Relaxed structures: Fm-3m SrO(100) on P63mc BeO(10-10)

5 cells of SrO(100) on 6 of BeO(10-10), with [001] along [1-210]; the film is strained by +4.4% and +1.8% in the plane and −1.3% along its normal. The learned potential PET-MAD placed the film on the substrate, for up to three pairs of terminations. DFT then relaxed up to 6 Å on each side of the interface, with the rest of the substrate held and the rest of the film rigid, and the same atoms of each slab alone.

The strained slab of Fm-3m SrO(100) alone (35 O and 35 Sr atoms), relaxed in r2SCAN+rVV10:
70
Lattice="-5.3774 0 0 -2.6887 -13.0987 0 0 0 28.8" pbc="T T F"
Sr -7.029 -12.997 6.825
Sr -4.34 -10.378 6.825
Sr -1.651 -7.758 6.825
Sr -4.34 -5.138 6.825
Sr -1.651 -2.519 6.825
O -4.339 -13.001 6.875
O -7.027 -10.382 6.875
O -4.339 -7.762 6.875
O -1.65 -5.142 6.875
O -4.339 -2.522 6.875
O -7.028 -12.998 9.301
Sr -4.339 -12.997 9.326
Sr -7.028 -10.377 9.326
O -4.34 -10.378 9.301
Sr -4.339 -7.758 9.326
O -1.651 -7.759 9.301
O -4.34 -5.139 9.301
Sr -1.651 -5.138 9.326
Sr -4.339 -2.518 9.326
O -1.651 -2.519 9.301
Sr -7.027 -12.997 11.86
O -4.338 -12.997 11.86
O -7.027 -10.377 11.86
Sr -4.338 -10.377 11.86
O -4.338 -7.757 11.86
Sr -1.65 -7.757 11.86
Sr -4.338 -5.138 11.86
O -1.65 -5.138 11.86
O -4.338 -2.518 11.86
Sr -1.65 -2.518 11.86
O -7.027 -12.997 14.4
Sr -4.338 -12.997 14.4
Sr -7.027 -10.377 14.4
O -4.338 -10.377 14.4
Sr -4.338 -7.757 14.4
O -1.65 -7.757 14.4
O -4.338 -5.138 14.4
Sr -1.65 -5.138 14.4
Sr -4.338 -2.518 14.4
O -1.65 -2.518 14.4
Sr -7.027 -12.997 16.94
O -4.338 -12.997 16.94
O -7.027 -10.377 16.94
Sr -4.338 -10.377 16.94
O -4.338 -7.757 16.94
Sr -1.65 -7.757 16.94
Sr -4.338 -5.138 16.94
O -1.65 -5.138 16.94
O -4.338 -2.518 16.94
Sr -1.65 -2.518 16.94
O -7.034 -13 19.489
Sr -4.335 -12.995 19.483
Sr -7.024 -10.376 19.483
O -4.345 -10.38 19.489
Sr -4.335 -7.756 19.483
O -1.657 -7.76 19.489
O -4.345 -5.141 19.489
Sr -1.646 -5.136 19.483
Sr -4.335 -2.516 19.483
O -1.657 -2.521 19.489
O -4.34 -13.007 21.931
O -7.029 -10.387 21.931
O -4.34 -7.767 21.931
O -1.652 -5.147 21.931
O -4.34 -2.528 21.931
Sr -7.029 -12.999 21.985
Sr -4.341 -10.379 21.985
Sr -1.652 -7.759 21.985
Sr -4.341 -5.14 21.985
Sr -1.652 -2.52 21.985
